Relaxed crystal structures

CoSbSe (P2/m), relaxed in r2SCAN:
{"group": "P2/m", "cell": {"a": 5.301, "b": 3.539, "c": 6.061, "beta": 95.41}, "sites": [["Co", "1a", 0, 0, 0], ["Co", "1h", 0.5, 0.5, 0.5], ["Sb", "2m", 0.2179, 0, 0.6469], ["Se", "2n", 0.2654, 0.5, 0.1445]]}

CoAlSe2 (I-42d), relaxed in r2SCAN:
{"group": "I-42d", "cell": {"a": 5.596, "c": 11.091}, "sites": [["Co", "4a", 0, 0, 0], ["Al", "4b", 0, 0, 0.5], ["Se", "8d", 0.2515, 0.25, 0.125]]}

MgCo2AlSe4 (I-4), relaxed in r2SCAN:
{"group": "I-4", "cell": {"a": 5.66, "c": 11.382}, "sites": [["Co", "2a", 0, 0, 0], ["Co", "2c", 0, 0.5, 0.25], ["Al", "2b", 0, 0, 0.5], ["Mg", "2d", 0, 0.5, 0.75], ["Se", "8g", 0.2419, 0.2631, 0.1201]]}

KCo2SeS (I4mm), relaxed in r2SCAN:
{"group": "I4mm", "cell": {"a": 3.73, "c": 14.086}, "sites": [["K", "2a", 0, 0, 0], ["Co", "4b", 0, 0.5, 0.2632], ["S", "2a", 0, 0, 0.3627], ["Se", "2a", 0, 0, 0.6503]]}

LiCoSe (Pmma), relaxed in r2SCAN:
{"group": "Pmma", "cell": {"a": 5.083, "b": 5.775, "c": 6.359}, "sites": [["Li", "2e", 0.25, 0, 0.3288], ["Li", "2f", 0.25, 0.5, 0.6626], ["Co", "4g", 0, 0.2839, 0], ["Se", "2e", 0.25, 0, 0.7707], ["Se", "2f", 0.25, 0.5, 0.264]]}

Co4MnSe4 (P-42m), relaxed in r2SCAN:
{"group": "P-42m", "cell": {"a": 5.282, "c": 6.257}, "sites": [["Co", "1a", 0, 0, 0], ["Co", "1d", 0.5, 0.5, 0], ["Co", "2e", 0.5, 0, 0], ["Mn", "1c", 0, 0, 0.5], ["Se", "4n", 0.2548, 0.2548, 0.2498]]}

Co4MnSe4 (R3m), relaxed in r2SCAN:
{"group": "R3m", "cell": {"a": 8.061, "c": 9.622}, "sites": [["Co", "3a", 0, 0, 0], ["Co", "9b", 0.1614, 0.8386, 0.9077], ["Mn", "3a", 0, 0, 0.539], ["Se", "3a", 0, 0, 0.2843], ["Se", "9b", 0.1594, 0.8406, 0.6537]]}

Co7Mn2Se8 (R3m), relaxed in r2SCAN:
{"group": "R3m", "cell": {"a": 7.762, "c": 19.467}, "sites": [["Mn", "3a", 0, 0, 0.5], ["Mn", "3a", 0, 0, 0.1392], ["Co", "3a", 0, 0, 0.8647], ["Co", "9b", 0.8359, 0.1641, 0.0396], ["Co", "9b", 0.1626, 0.8374, 0.9616], ["Se", "9b", 0.1698, 0.8302, 0.0871], ["Se", "9b", 0.8324, 0.1676, 0.9127], ["Se", "3a", 0, 0, 0.2631], ["Se", "3a", 0, 0, 0.7437]]}

Co3MnFeSe4 (P-42m), relaxed in r2SCAN:
{"group": "P-42m", "cell": {"a": 5.3, "c": 6.228}, "sites": [["Fe", "1a", 0, 0, 0], ["Co", "1d", 0.5, 0.5, 0], ["Co", "2e", 0.5, 0, 0], ["Mn", "1c", 0, 0, 0.5], ["Se", "4n", 0.258, 0.258, 0.2549]]}

Co7Mn2Se8 (I-4m2), relaxed in r2SCAN:
{"group": "I-4m2", "cell": {"a": 7.634, "c": 12.023}, "sites": [["Co", "2b", 0, 0, 0.5], ["Co", "4f", 0, 0.5, -0.0058], ["Co", "8g", 0.2454, 0.2454, 0], ["Mn", "4e", 0, 0, 0.2464], ["Se", "8i", 0.2544, 0, 0.1231], ["Se", "8i", 0.2565, 0, 0.6262]]}

Co4Se3S5 (R3), relaxed in r2SCAN:
{"group": "R3", "cell": {"a": 8.025, "c": 9.788}, "sites": [["Co", "3a", 0, 0, 0.991], ["Co", "9b", 0.1764, 0.8416, 0.335], ["S", "3a", 0, 0, 0.3938], ["S", "3a", 0, 0, 0.6094], ["S", "9b", 0.9078, 0.319, 0.2038], ["Se", "9b", 0.7557, 0.0112, 0.127]]}
